Relaxed surfaces of Ba2SbScO6 (Fm-3m)

Miller indices refer to the conventional cell with roughly a = 8.2 Å. A slab's termination, or an adsorbate's site, needn't be the most stable one. Unless it was free, the lattice is the bulk crystal's, which may come from another functional.

A (100) slab (6 Ba, 18 O, 3 Sb and 3 Sc atoms), relaxed in r2SCAN with the first 10 atoms held:
30
Lattice="5.8133 0 0 0 5.8133 0 0 0 26.134" pbc="T T F"
Sc 0 0 12.011
O 1.494 1.494 12.011
O 4.319 1.494 12.011
Sb 2.907 2.907 12.011
O 1.494 4.319 12.011
O 4.319 4.319 12.011
O 2.907 2.907 14.008
O 0 0 14.123
Ba 2.907 0 14.066
Ba 0 2.907 14.066
O 1.398 1.398 7.919
O 4.415 1.398 7.919
O 1.398 4.415 7.919
O 4.415 4.415 7.919
Sb 0 0 8.007
Sc 2.907 2.907 7.953
O 0 0 9.95
Ba 2.907 0 9.899
Ba 0 2.907 9.899
O 2.907 2.907 9.971
Sb 0 0 16.136
O 1.41 1.41 16.141
O 4.404 1.41 16.141
O 1.41 4.404 16.141
O 4.404 4.404 16.141
Sc 2.907 2.907 16.197
O 0 0 18.128
Ba 2.907 0 18.072
Ba 0 2.907 18.072
O 2.907 2.907 18.201

A (311) slab (20 Ba, 60 O, 10 Sb and 10 Sc atoms), relaxed in r2SCAN:
100
Lattice="5.8133 0 0 0 19.2806 0 0 0 28.194" pbc="T T F"
Sb 0 0.282 7.884
O 0.752 10.853 8.251
O 5.061 10.853 8.251
O 1.47 1.287 8.609
O 4.344 1.287 8.609
Ba 0 15.769 8.615
O 0 6.296 8.668
Ba 2.907 6.296 8.677
O 2.907 15.966 8.663
Sc 2.907 2.632 9.301
Sc 0 12.358 9.336
O 0 18.284 9.421
O 1.481 4.038 9.725
O 4.332 4.038 9.725
Ba 0 8.752 9.659
O 1.47 13.686 9.695
O 4.344 13.686 9.695
O 2.907 8.631 9.772
Ba 2.907 18.382 9.791
Sb 0 5.263 10.31
Sb 2.907 14.922 10.312
Ba 2.907 11.217 10.789
Ba 0 1.833 11.027
O 1.457 16.177 11.002
O 4.357 16.177 11.002
O 2.907 1.811 11.098
O 1.424 6.48 11.077
O 4.389 6.48 11.077
O 0 11.437 11.093
Sc 2.907 7.899 11.581
Sc 0 17.522 11.649
O 0 4.325 12.128
O 2.907 14.018 12.114
O 1.494 18.916 12.132
O 4.319 18.916 12.132
O 1.408 9.291 12.237
O 4.405 9.291 12.237
Ba 2.907 4.433 12.256
Ba 0 14.044 12.277
Sb 2.907 0.871 12.858
Sb 0 10.517 12.872
Ba 0 6.999 13.42
O 1.487 2.128 13.486
O 4.326 2.128 13.486
O 1.408 11.786 13.499
O 4.405 11.786 13.499
Ba 2.907 16.634 13.487
O 0 16.68 13.528
O 2.907 7.071 13.618
Sc 0 3.506 14.097
Sc 2.907 13.146 14.097
O 2.907 19.221 14.576
O 1.487 4.883 14.708
O 4.326 4.883 14.708
O 0 9.611 14.666
Ba 2.907 9.658 14.707
O 1.408 14.506 14.695
O 4.405 14.506 14.695
Ba 0 0.012 14.774
Sb 2.907 6.14 15.336
Sb 0 15.774 15.322
Ba 2.907 2.578 15.938
Ba 0 12.248 15.917
O 1.408 17.001 15.957
O 4.405 17.001 15.957
O 0 2.687 16.066
O 1.494 7.375 16.062
O 4.319 7.375 16.062
O 2.907 12.274 16.08
Sc 0 8.769 16.545
Sc 2.907 18.393 16.613
O 1.424 0.531 17.117
O 4.389 0.531 17.117
O 2.907 5.2 17.096
O 0 14.854 17.101
Ba 0 5.178 17.167
O 1.457 10.115 17.192
O 4.357 10.115 17.192
Ba 2.907 15.074 17.405
Sb 0 1.748 17.884
Sb 2.907 11.369 17.882
Ba 2.907 7.91 18.403
O 2.907 17.661 18.422
O 1.481 2.973 18.469
O 4.332 2.973 18.469
O 1.47 12.606 18.499
O 4.344 12.606 18.499
Ba 0 17.54 18.535
O 0 8.008 18.773
Sc 2.907 4.379 18.893
Sc 0 13.934 18.858
O 0 0.715 19.526
Ba 2.907 0.716 19.517
O 2.907 10.326 19.531
O 1.47 5.724 19.585
O 4.344 5.724 19.585
Ba 0 10.523 19.579
O 0.752 15.439 19.943
O 5.061 15.439 19.943
Sb 0 6.729 20.31

A (110) slab (8 Ba, 24 O, 4 Sb and 4 Sc atoms), relaxed in r2SCAN:
40
Lattice="5.8133 0 0 0 8.2213 0 0 0 27.5079" pbc="T T F"
O 4.411 4.111 8.184
O 1.115 0 8.309
Ba 5.777 2.034 9.241
Ba 5.777 6.188 9.241
Sc 2.622 0 9.423
O 2.869 2.129 9.418
O 2.869 6.092 9.418
Sb 3.057 4.111 9.503
O 1.343 4.111 10.504
O 4.532 0 10.733
O 4.212 4.111 11.047
O 1.552 0 11.106
Sb 5.787 0 12.286
O 0.01 2.004 12.293
Ba 2.913 2.03 12.322
Sc 0.029 4.111 12.306
O 0.01 6.217 12.293
Ba 2.913 6.191 12.322
O 4.276 0 13.597
O 1.63 4.111 13.663
O 1.277 0 13.845
O 4.444 4.111 13.91
Sc 2.878 0 15.202
O 2.897 2.107 15.215
Ba 5.807 2.081 15.185
Sb 2.933 4.111 15.222
O 2.897 6.115 15.215
Ba 5.807 6.141 15.185
O 1.355 4.111 16.402
O 4.508 0 16.46
O 4.188 4.111 16.775
O 1.563 0 17.004
Sb 5.663 0 18.005
O 0.038 1.982 18.09
Sc 0.285 4.111 18.085
O 0.038 6.24 18.09
Ba 2.943 2.077 18.267
Ba 2.943 6.144 18.267
O 1.792 4.111 19.199
O 4.309 0 19.324

A (210) slab (12 Ba, 36 O, 6 Sb and 6 Sc atoms), relaxed in r2SCAN:
60
Lattice="8.2213 0 0 -4.1106 9.1916 0 0 0 26.83" pbc="T T F"
O 0.043 3.824 7.963
Ba 1.985 8.53 8.078
O 2.094 5.677 8.563
O -2.039 5.467 8.84
O -0.162 0.835 8.926
O 4.342 1.056 8.876
Sb 0.018 5.453 8.895
Sc 4.139 5.661 9.058
Ba 1.972 2.499 9.367
O 0.07 7.299 9.478
Ba 6.235 2.732 9.697
O 4.064 7.369 9.88
Sc 4.062 0.083 10.563
O 4.013 4.443 10.572
Sb 0.004 0.02 10.682
O 1.986 0.057 10.699
O 0.101 4.723 10.685
O 2.099 9.101 10.746
O -0.023 1.834 11.525
Ba -2.01 6.498 11.621
Ba 2.019 6.472 11.649
O 4.114 1.863 11.662
O 6.103 3.729 12.384
Sc 0.02 3.65 12.499
O 2.114 3.676 12.527
Sb 4.103 3.665 12.46
O -0.055 8.153 12.538
O 4.16 8.342 12.479
O 4.12 5.504 13.251
Ba 2.089 0.93 13.418
Ba 6.132 0.908 13.412
O -0.009 5.526 13.579
O 4.166 2.877 14.292
O 1.996 7.354 14.303
Sc 4.091 7.38 14.331
O -0.049 2.688 14.351
O -1.992 7.301 14.446
Sb 0.008 7.365 14.37
Ba 6.12 4.532 15.209
Ba 2.092 4.558 15.181
O -0.003 9.167 15.168
O 0.023 0.004 15.305
Sb -0.004 1.818 16.148
O 6.235 1.782 16.131
O 2.011 1.929 16.084
O 4.009 6.307 16.145
Sc 4.16 1.756 16.267
O 0.097 6.587 16.258
O 0.047 3.661 16.95
Ba -2.124 8.298 17.133
O 4.041 3.731 17.352
Ba 2.138 8.531 17.463
Sc -0.029 5.369 17.772
O 0.162 1.003 17.904
Sb 4.092 5.577 17.935
O 3.879 0.783 17.954
O -2.072 5.563 17.99
O 2.017 5.353 18.267
Ba 2.126 2.5 18.752
O 4.068 7.206 18.867

A (100) slab (12 Ba, 36 O, 6 Sb and 6 Sc atoms), relaxed in r2SCAN:
60
Lattice="5.8133 0 0 0 11.6266 0 0 0 28.2468" pbc="T T F"
O 0 11.295 7.917
O 2.907 8.924 8.01
Ba 2.907 11.526 8.023
Ba 0 8.81 8.06
Sc 0 0.071 9.812
O 1.581 1.537 9.832
O 4.232 1.537 9.832
Sb 2.907 8.674 9.949
O 1.417 7.316 9.954
O 4.396 7.316 9.954
Sb 2.907 2.959 10.135
O 1.507 4.318 10.076
O 4.307 4.318 10.076
O 1.501 10.146 10.07
O 4.312 10.146 10.07
Sc 0 5.79 10.162
O 2.907 8.635 11.984
Ba 0 8.783 12.033
Ba 2.907 11.57 12.028
O 0 0.101 12.109
O 2.907 2.814 12.055
Ba 0 2.87 12.051
O 0 5.846 12.133
Ba 2.907 5.866 12.059
Sb 0 0.013 14.089
Sc 2.907 2.907 14.123
O 1.41 4.394 14.062
O 4.403 4.394 14.062
Sc 2.907 8.72 14.123
O 1.413 10.223 14.088
O 4.4 10.223 14.088
O 1.41 1.42 14.185
O 4.403 1.42 14.185
Sb 0 5.8 14.158
O 1.413 7.217 14.158
O 4.4 7.217 14.158
O 0 5.713 16.137
O 0 11.594 16.114
Ba 0 2.943 16.196
O 2.907 3 16.192
Ba 2.907 5.87 16.219
Ba 0 8.657 16.214
Ba 2.907 11.574 16.188
O 2.907 8.805 16.263
Sc 0 0.023 18.085
Sb 2.907 2.855 18.112
O 1.507 1.495 18.171
O 4.307 1.495 18.171
O 1.501 7.294 18.177
O 4.312 7.294 18.177
Sb 2.907 8.766 18.298
O 1.417 10.124 18.293
O 4.396 10.124 18.293
O 1.581 4.276 18.415
O 4.232 4.276 18.415
Sc 0 5.742 18.434
Ba 2.907 5.914 20.224
O 2.907 8.516 20.237
Ba 0 8.63 20.187
O 0 6.145 20.33
